Relaxed surfaces of Nd7Ni6In2Sn (Amm2)

Miller indices refer to the conventional cell with roughly a = 4.0 Å, b = 3.8 Å, c = 47.8 Å. A slab's termination, or an adsorbate's site, needn't be the most stable one. Unless it was free, the lattice is the bulk crystal's, which may come from another functional.

A (001) slab (2 In, 7 Nd, 6 Ni and 1 Sn atoms), relaxed in RPBE with the first 12 atoms held:
16
Lattice="3.8849 0 0 0 4.1097 0 0 0 37.084" pbc="T T F"
Nd 0 2.055 6.604
Sn 1.942 0 8.344
Nd 0 2.055 10.295
Ni 1.942 0 11.226
Ni 1.942 2.055 12.647
Nd 0 0 13.592
In 1.942 2.055 15.599
Nd 0 0 17.603
Ni 1.942 2.055 18.549
Ni 1.942 0 19.95
Nd 0 2.055 20.902
In 1.942 0 22.91
Nd 0 2.055 24.915
Ni 1.942 0 25.9
Ni 1.942 2.055 27.249
Nd 0 0 28.145

A (001) slab with N added as an adsorbate (4 In, 1 N, 14 Nd, 12 Ni and 2 Sn atoms), relaxed in RPBE with the first 28 atoms held:
33
Lattice="3.8849 4.1097 0 -3.8849 4.1097 0 0 0 37.084" pbc="T T F"
Nd 0 0 6.449
Nd 0 4.11 6.449
Ni -1.942 2.055 7.343
Ni 1.942 2.055 7.343
Ni -1.942 4.11 8.69
Ni 1.942 4.11 8.69
Nd 0 2.055 9.683
Nd 0 6.164 9.683
In -1.942 4.11 11.674
In 1.942 4.11 11.674
Nd 0 2.055 13.682
Nd 0 6.164 13.682
Ni -1.942 4.11 14.634
Ni 1.942 4.11 14.634
Ni -1.942 2.055 16.035
Ni 1.942 2.055 16.035
Nd 0 0 16.981
Nd 0 4.11 16.981
In -1.942 2.055 18.985
In 1.942 2.055 18.985
Nd 0 0 20.992
Nd 0 4.11 20.992
Ni -1.942 2.055 21.937
Ni 1.942 2.055 21.937
Ni -1.942 4.11 23.358
Ni 1.942 4.11 23.358
Nd 0 2.055 24.289
Nd 0 6.164 24.289
Sn -1.942 4.155 26.137
Sn 1.942 4.166 26.295
Nd -0.118 2.2 28.093
Nd 0.118 6.31 28.093
N -1.942 3.505 28.407

A (001) slab with N added as an adsorbate (4 In, 1 N, 14 Nd, 12 Ni and 2 Sn atoms), relaxed in RPBE with the first 28 atoms held:
33
Lattice="3.8849 4.1097 0 -3.8849 4.1097 0 0 0 37.084" pbc="T T F"
Nd 0 0 6.449
Nd 0 4.11 6.449
Ni -1.942 2.055 7.343
Ni 1.942 2.055 7.343
Ni -1.942 4.11 8.69
Ni 1.942 4.11 8.69
Nd 0 2.055 9.683
Nd 0 6.164 9.683
In -1.942 4.11 11.674
In 1.942 4.11 11.674
Nd 0 2.055 13.682
Nd 0 6.164 13.682
Ni -1.942 4.11 14.634
Ni 1.942 4.11 14.634
Ni -1.942 2.055 16.035
Ni 1.942 2.055 16.035
Nd 0 0 16.981
Nd 0 4.11 16.981
In -1.942 2.055 18.985
In 1.942 2.055 18.985
Nd 0 0 20.992
Nd 0 4.11 20.992
Ni -1.942 2.055 21.937
Ni 1.942 2.055 21.937
Ni -1.942 4.11 23.358
Ni 1.942 4.11 23.358
Nd 0 2.055 24.289
Nd 0 6.164 24.289
Sn -2.021 4.11 26.13
Sn 1.92 4.11 26.297
Nd -0.16 2.248 28.075
Nd -0.16 5.972 28.075
N -1.43 4.11 28.402

A (001) slab with N added as an adsorbate (4 In, 1 N, 14 Nd, 12 Ni and 2 Sn atoms), relaxed in RPBE with the first 28 atoms held:
33
Lattice="3.8849 4.1097 0 -3.8849 4.1097 0 0 0 37.084" pbc="T T F"
Nd 0 0 6.449
Nd 0 4.11 6.449
Ni -1.942 2.055 7.343
Ni 1.942 2.055 7.343
Ni -1.942 4.11 8.69
Ni 1.942 4.11 8.69
Nd 0 2.055 9.683
Nd 0 6.164 9.683
In -1.942 4.11 11.674
In 1.942 4.11 11.674
Nd 0 2.055 13.682
Nd 0 6.164 13.682
Ni -1.942 4.11 14.634
Ni 1.942 4.11 14.634
Ni -1.942 2.055 16.035
Ni 1.942 2.055 16.035
Nd 0 0 16.981
Nd 0 4.11 16.981
In -1.942 2.055 18.985
In 1.942 2.055 18.985
Nd 0 0 20.992
Nd 0 4.11 20.992
Ni -1.942 2.055 21.937
Ni 1.942 2.055 21.937
Ni -1.942 4.11 23.358
Ni 1.942 4.11 23.358
Nd 0 2.055 24.289
Nd 0 6.164 24.289
Sn -1.942 4.133 26.226
Sn 1.942 4.086 26.226
Nd -0.181 2.055 28.253
Nd 0.184 6.164 28.254
N -1.94 2.055 29.424
